Relaxed structures from a DFT study of the reaction GeCl4(g) + H* → GeCl3* + HCl(g) (exchange with a surface group; the two bonds swap partners) at a surface Si atom on H-covered Si(110)

They can include metastable forms, forms that only their symmetry keeps from distorting, and reference structures, such as a clean host or a free molecule. Many lattices were held, and may come from another functional. Learned potentials proposed many of the starting structures, and made any amorphous part.

A slab (4 Cl, 1 Ge, 24 H and 60 Si atoms), relaxed in r2SCAN+rVV10 with the first 24 atoms held:
89
Lattice="11.5311 0 0 0 10.8716 0 0 0 27.5" pbc="T T F"
H 0 0.499 6
H 3.844 0.499 6
H 7.687 0.499 6
H 1.922 3.578 6
H 5.766 3.578 6
H 9.609 3.578 6
H 0 5.934 6
H 3.844 5.934 6
H 7.687 5.934 6
H 1.922 9.014 6
H 5.766 9.014 6
H 9.609 9.014 6
Si 0 1.359 7.217
Si 3.844 1.359 7.217
Si 7.687 1.359 7.217
Si 1.922 2.718 7.217
Si 5.766 2.718 7.217
Si 9.609 2.718 7.217
Si 0 6.795 7.217
Si 3.844 6.795 7.217
Si 7.687 6.795 7.217
Si 1.922 8.154 7.217
Si 5.766 8.154 7.217
Si 9.609 8.154 7.217
Si 1.921 4.077 9.127
Si 5.766 4.078 9.126
Si 9.609 4.077 9.129
Si 0 5.435 9.128
Si 3.843 5.434 9.125
Si 7.688 5.435 9.128
Si 1.921 9.513 9.129
Si 5.766 9.514 9.128
Si 9.609 9.513 9.128
Si -0.001 10.87 9.128
Si 3.843 10.87 9.128
Si 7.688 10.87 9.127
Si 3.843 1.357 11.046
Si 7.687 1.357 11.045
Si 11.53 1.356 11.046
Si 1.92 2.714 11.041
Si 5.765 2.715 11.04
Si 9.608 2.715 11.046
Si 0 6.796 11.045
Si 3.844 6.798 11.037
Si 7.687 6.797 11.046
Si 1.922 8.155 11.047
Si 5.765 8.156 11.047
Si 9.609 8.154 11.046
Si 3.843 5.433 12.947
Si 3.842 0.003 12.97
Si 7.686 -0.001 12.966
Si 1.921 4.076 12.955
Si 5.765 4.076 12.953
Si 9.609 4.076 12.963
Si 0 5.434 12.962
Si 7.687 5.434 12.962
Si 1.922 9.511 12.97
Si 5.763 9.513 12.969
Si 9.608 9.512 12.966
Si 0 10.87 12.967
Si 0.001 1.371 14.872
Si 3.843 1.379 14.876
Si 7.685 1.372 14.872
Si 1.918 2.718 14.869
Si 5.767 2.718 14.867
Si 9.609 2.71 14.874
Si 3.843 6.793 14.856
Si 7.686 6.799 14.873
Si 11.529 6.8 14.872
Si 1.923 8.136 14.877
Si 5.762 8.137 14.874
Si 9.608 8.141 14.873
H 3.845 5.895 16.048
H 0.005 0.501 16.088
H 3.844 0.499 16.085
H 7.681 0.502 16.088
H 1.905 3.607 16.068
H 5.78 3.607 16.068
H 9.61 3.583 16.087
H 7.689 5.925 16.086
H 11.522 5.923 16.083
H 1.931 9.004 16.094
H 5.754 9.004 16.092
H 9.608 9.012 16.088
Cl 3.832 2.674 18.479
Cl 2.054 5.644 18.554
Cl 5.517 5.692 18.644
Ge 3.782 4.643 19.257
Cl 3.725 4.554 21.37

A slab (4 Cl, 1 Ge, 24 H and 60 Si atoms), relaxed in r2SCAN+rVV10 with the first 24 atoms held:
89
Lattice="11.5311 0 0 0 10.8716 0 0 0 27.5" pbc="T T F"
H 0 0.499 6
H 3.844 0.499 6
H 7.687 0.499 6
H 1.922 3.578 6
H 5.766 3.578 6
H 9.609 3.578 6
H 0 5.934 6
H 3.844 5.934 6
H 7.687 5.934 6
H 1.922 9.014 6
H 5.766 9.014 6
H 9.609 9.014 6
Si 0 1.359 7.217
Si 3.844 1.359 7.217
Si 7.687 1.359 7.217
Si 1.922 2.718 7.217
Si 5.766 2.718 7.217
Si 9.609 2.718 7.217
Si 0 6.795 7.217
Si 3.844 6.795 7.217
Si 7.687 6.795 7.217
Si 1.922 8.154 7.217
Si 5.766 8.154 7.217
Si 9.609 8.154 7.217
Si 3.845 0.001 9.125
Si 7.686 0.001 9.124
Si 1.922 4.079 9.123
Si 5.766 4.074 9.146
Si 9.61 4.079 9.123
Si 0 5.432 9.124
Si 3.845 5.431 9.126
Si 7.687 5.431 9.127
Si 1.924 9.513 9.13
Si 5.765 9.515 9.122
Si 9.608 9.513 9.129
Si 0 10.87 9.128
Si 0.001 1.365 11.04
Si 3.842 1.368 11.038
Si 7.691 1.368 11.036
Si 1.922 2.726 11.042
Si 9.611 2.725 11.041
Si 0.001 6.786 11.04
Si 3.849 6.785 11.043
Si 7.683 6.785 11.045
Si 1.923 8.14 11.039
Si 5.766 8.147 11.03
Si 9.61 8.139 11.039
Si 5.766 2.724 11.089
Si 5.766 9.508 12.936
Si 7.698 10.848 12.919
Si 0.001 10.865 12.946
Si 3.835 10.85 12.923
Si 1.924 4.084 12.962
Si 5.767 4.101 13.037
Si 9.61 4.083 12.96
Si 0.001 5.44 12.967
Si 3.839 5.455 12.986
Si 7.695 5.454 12.988
Si 1.913 9.499 12.952
Si 9.62 9.499 12.95
Si 3.799 1.308 14.848
Si 7.738 1.306 14.843
Si 0.002 1.353 14.854
Si 5.769 2.584 14.876
Si 1.914 2.704 14.857
Si 9.621 2.704 14.855
Si 0 6.807 14.878
Si 3.848 6.844 14.881
Si 7.685 6.843 14.883
Si 1.914 8.159 14.88
Si 5.767 8.189 14.869
Si 9.618 8.159 14.877
H 3.775 0.422 16.046
H 7.762 0.421 16.041
H 5.772 9.125 16.029
H 0.001 0.489 16.072
H 1.913 3.564 16.075
H 9.619 3.563 16.073
H 0 5.932 16.088
H 3.852 5.949 16.072
H 7.675 5.963 16.085
H 1.901 9.046 16.081
H 9.633 9.048 16.077
Ge 5.798 3.094 17.245
Cl 4.067 4.081 18.13
Cl 7.485 4.105 18.121
Cl 5.781 1.166 18.223
Cl 5.465 7.43 18.539
H 5.081 6.2 18.556

A slab (4 Cl, 1 Ge, 24 H and 60 Si atoms), relaxed in r2SCAN+rVV10 with the first 24 atoms held:
89
Lattice="11.5311 0 0 0 10.8716 0 0 0 27.5" pbc="T T F"
H 0 0.499 6
H 3.844 0.499 6
H 7.687 0.499 6
H 1.922 3.578 6
H 5.766 3.578 6
H 9.609 3.578 6
H 0 5.934 6
H 3.844 5.934 6
H 7.687 5.934 6
H 1.922 9.014 6
H 5.766 9.014 6
H 9.609 9.014 6
Si 0 1.359 7.217
Si 3.844 1.359 7.217
Si 7.687 1.359 7.217
Si 1.922 2.718 7.217
Si 5.766 2.718 7.217
Si 9.609 2.718 7.217
Si 0 6.795 7.217
Si 3.844 6.795 7.217
Si 7.687 6.795 7.217
Si 1.922 8.154 7.217
Si 5.766 8.154 7.217
Si 9.609 8.154 7.217
Si 1.922 4.078 9.128
Si 5.765 4.08 9.123
Si 9.609 4.078 9.128
Si 0 5.435 9.128
Si 3.843 5.436 9.128
Si 7.688 5.436 9.128
Si 1.921 9.513 9.128
Si 5.765 9.514 9.128
Si 9.61 9.513 9.128
Si 0 10.87 9.128
Si 3.843 10.87 9.127
Si 7.688 10.87 9.127
Si 0 1.358 11.047
Si 3.843 1.359 11.043
Si 7.687 1.359 11.043
Si 1.922 2.717 11.045
Si 5.765 2.716 11.034
Si 9.609 2.717 11.045
Si 0 6.795 11.045
Si 3.844 6.796 11.046
Si 7.687 6.796 11.046
Si 1.922 8.154 11.046
Si 5.766 8.155 11.046
Si 9.609 8.154 11.046
Si 5.765 4.073 12.949
Si 0 -0.001 12.967
Si 3.843 0.002 12.964
Si 7.688 0.004 12.965
Si 1.921 4.077 12.963
Si 9.61 4.077 12.962
Si 0 5.436 12.964
Si 3.844 5.433 12.962
Si 7.686 5.433 12.962
Si 1.922 9.513 12.965
Si 5.766 9.516 12.965
Si 9.608 9.513 12.965
Si 0 1.37 14.874
Si 3.841 1.371 14.873
Si 7.689 1.372 14.874
Si 1.92 2.712 14.873
Si 5.764 2.71 14.856
Si 9.611 2.713 14.873
Si 0 6.804 14.872
Si 3.846 6.8 14.872
Si 7.686 6.799 14.873
Si 1.924 8.143 14.873
Si 5.766 8.144 14.871
Si 9.607 8.143 14.873
H 5.762 3.615 16.043
H 0 0.499 16.089
H 3.838 0.494 16.082
H 7.692 0.493 16.082
H 1.916 3.59 16.084
H 9.618 3.593 16.081
H 0 5.932 16.086
H 3.848 5.927 16.087
H 7.683 5.926 16.087
H 1.926 9.014 16.088
H 5.766 9.016 16.086
H 9.605 9.014 16.088
Cl 7.533 3.085 18.518
Cl 5.756 0.123 18.589
Cl 4.065 3.131 18.594
Ge 5.801 2.126 19.27
Cl 5.849 2.151 21.385

A slab (4 Cl, 1 Ge, 24 H and 60 Si atoms), relaxed in r2SCAN+rVV10 with the first 24 atoms held:
89
Lattice="11.5311 0 0 0 10.8716 0 0 0 27.5" pbc="T T F"
H 0 0.499 6
H 3.844 0.499 6
H 7.687 0.499 6
H 1.922 3.578 6
H 5.766 3.578 6
H 9.609 3.578 6
H 0 5.934 6
H 3.844 5.934 6
H 7.687 5.934 6
H 1.922 9.014 6
H 5.766 9.014 6
H 9.609 9.014 6
Si 0 1.359 7.217
Si 3.844 1.359 7.217
Si 7.687 1.359 7.217
Si 1.922 2.718 7.217
Si 5.766 2.718 7.217
Si 9.609 2.718 7.217
Si 0 6.795 7.217
Si 3.844 6.795 7.217
Si 7.687 6.795 7.217
Si 1.922 8.154 7.217
Si 5.766 8.154 7.217
Si 9.609 8.154 7.217
Si 1.922 4.077 9.128
Si 5.766 4.079 9.127
Si 9.61 4.078 9.127
Si 0.001 5.434 9.128
Si 3.844 5.435 9.128
Si 7.689 5.435 9.128
Si 1.923 9.512 9.128
Si 5.766 9.514 9.127
Si 9.61 9.512 9.129
Si 0.001 10.869 9.128
Si 3.844 10.87 9.125
Si 7.689 10.87 9.126
Si 0.001 1.357 11.046
Si 3.846 1.359 11.04
Si 7.689 1.359 11.042
Si 1.923 2.716 11.044
Si 5.767 2.717 11.044
Si 9.611 2.716 11.042
Si 0 6.794 11.045
Si 3.846 6.794 11.046
Si 7.687 6.793 11.046
Si 1.923 8.151 11.045
Si 5.768 8.154 11.044
Si 9.609 8.152 11.047
Si 7.69 0.004 12.961
Si 1.922 4.078 12.961
Si 5.766 4.07 12.967
Si 9.611 4.077 12.959
Si 0.001 5.436 12.963
Si 3.846 5.433 12.964
Si 7.687 5.432 12.965
Si 1.923 9.51 12.962
Si 5.769 9.515 12.961
Si 9.609 9.512 12.965
Si 0.001 10.869 12.964
Si 3.844 10.868 12.954
Si 0.001 1.368 14.871
Si 3.835 1.36 14.861
Si 7.691 1.367 14.875
Si 1.921 2.709 14.868
Si 5.759 2.697 14.877
Si 9.612 2.711 14.867
Si 0.002 6.804 14.872
Si 3.846 6.803 14.871
Si 7.688 6.801 14.873
Si 1.925 8.144 14.872
Si 5.768 8.144 14.867
Si 9.61 8.144 14.874
H 3.813 0.476 16.064
H 7.71 0.475 16.071
H 11.53 0.499 16.088
H 1.927 3.578 16.085
H 5.742 3.578 16.084
H 9.625 3.598 16.07
H 0.002 5.932 16.086
H 3.85 5.933 16.087
H 7.684 5.929 16.088
H 1.926 9.016 16.087
H 5.767 9.019 16.08
H 9.609 9.015 16.089
Cl 5.659 0.188 18.437
Cl 7.837 2.874 18.457
Ge 6.558 1.673 19.646
Cl 5.053 2.889 20.502
Cl 7.701 0.752 21.168

A slab (3 Cl, 1 Ge, 23 H and 60 Si atoms), relaxed in r2SCAN+rVV10 with the first 24 atoms held:
87
Lattice="11.5311 0 0 0 10.8716 0 0 0 27.5" pbc="T T F"
H 0 0.499 6
H 3.844 0.499 6
H 7.687 0.499 6
H 1.922 3.578 6
H 5.766 3.578 6
H 9.609 3.578 6
H 0 5.934 6
H 3.844 5.934 6
H 7.687 5.934 6
H 1.922 9.014 6
H 5.766 9.014 6
H 9.609 9.014 6
Si 0 1.359 7.217
Si 3.844 1.359 7.217
Si 7.687 1.359 7.217
Si 1.922 2.718 7.217
Si 5.766 2.718 7.217
Si 9.609 2.718 7.217
Si 0 6.795 7.217
Si 3.844 6.795 7.217
Si 7.687 6.795 7.217
Si 1.922 8.154 7.217
Si 5.766 8.154 7.217
Si 9.609 8.154 7.217
Si 3.845 0.001 9.125
Si 7.685 0.001 9.125
Si 1.922 4.08 9.123
Si 5.766 4.073 9.145
Si 9.609 4.079 9.123
Si 0 5.432 9.124
Si 3.845 5.432 9.126
Si 7.686 5.432 9.126
Si 1.923 9.513 9.128
Si 5.765 9.514 9.125
Si 9.607 9.512 9.129
Si 0 10.869 9.126
Si 0.001 1.364 11.036
Si 3.842 1.368 11.038
Si 7.689 1.368 11.037
Si 1.921 2.724 11.039
Si 9.611 2.724 11.039
Si 0 6.787 11.039
Si 3.848 6.787 11.043
Si 7.682 6.787 11.043
Si 1.922 8.141 11.039
Si 9.609 8.141 11.039
Si 5.765 8.15 11.038
Si 5.765 2.724 11.088
Si 1.913 9.505 12.949
Si 5.766 9.517 12.946
Si 9.619 9.504 12.949
Si 0 10.869 12.944
Si 3.834 10.859 12.93
Si 7.698 10.857 12.928
Si 1.92 4.078 12.96
Si 5.766 4.098 13.034
Si 9.612 4.079 12.958
Si 0 5.439 12.964
Si 3.836 5.446 12.978
Si 7.696 5.447 12.977
Si 3.805 1.32 14.854
Si 7.731 1.318 14.852
Si 0.001 1.354 14.854
Si 5.769 2.608 14.892
Si 1.913 2.705 14.86
Si 9.621 2.705 14.858
Si 0 6.808 14.873
Si 3.841 6.837 14.866
Si 7.689 6.837 14.866
Si 1.913 8.161 14.871
Si 5.765 8.173 14.862
Si 9.618 8.16 14.871
H 3.781 0.431 16.049
H 7.754 0.428 16.046
H 0 0.485 16.068
H 1.908 3.57 16.073
H 9.627 3.571 16.071
H 0 5.934 16.085
H 3.847 5.963 16.072
H 7.68 5.962 16.071
H 1.905 9.043 16.076
H 9.625 9.042 16.076
H 5.767 9.058 16.066
Ge 5.784 3.174 17.25
Cl 4.072 4.166 18.106
Cl 7.499 4.16 18.104
Cl 5.78 1.241 18.227
